Relaxed structures from a DFT study of the gas-phase insertion IrCl(CO)3 + SiCl2 → Ir(SiCl3)(CO)3

They can include metastable forms and fragments. Learned potentials proposed many of the starting structures.

A free molecule (3 C, 3 Cl, 1 Ir, 3 O and 1 Si atoms, singlet), relaxed in ωB97X-D3(BJ):
11
pbc="F F F"
Ir -0.081 0.113 0.703
C -0.369 0.54 2.584
O -0.537 0.794 3.678
C 0.811 -1.564 1.061
O 1.334 -2.549 1.261
C -0.934 1.718 0.026
O -1.427 2.646 -0.397
Cl 1.308 1.16 -2.539
Si 0.238 -0.343 -1.629
Cl -1.562 -0.436 -2.62
Cl 1.219 -2.079 -2.129

The reactants' complex (3 C, 3 Cl, 1 Ir, 3 O and 1 Si atoms, singlet), relaxed in ωB97X-D3(BJ):
11
pbc="F F F"
Ir -0.154 0.22 0.388
C -0.318 -1.145 1.782
O -0.37 -2.027 2.497
C 1.651 0.772 0.829
O 2.687 1.147 1.092
C -1.985 0.119 -0.239
O -3.06 0.115 -0.595
Cl -0.836 2.296 1.447
Cl -0.592 -0.892 -3.222
Si 0.531 -0.262 -1.649
Cl 2.445 -0.342 -2.33
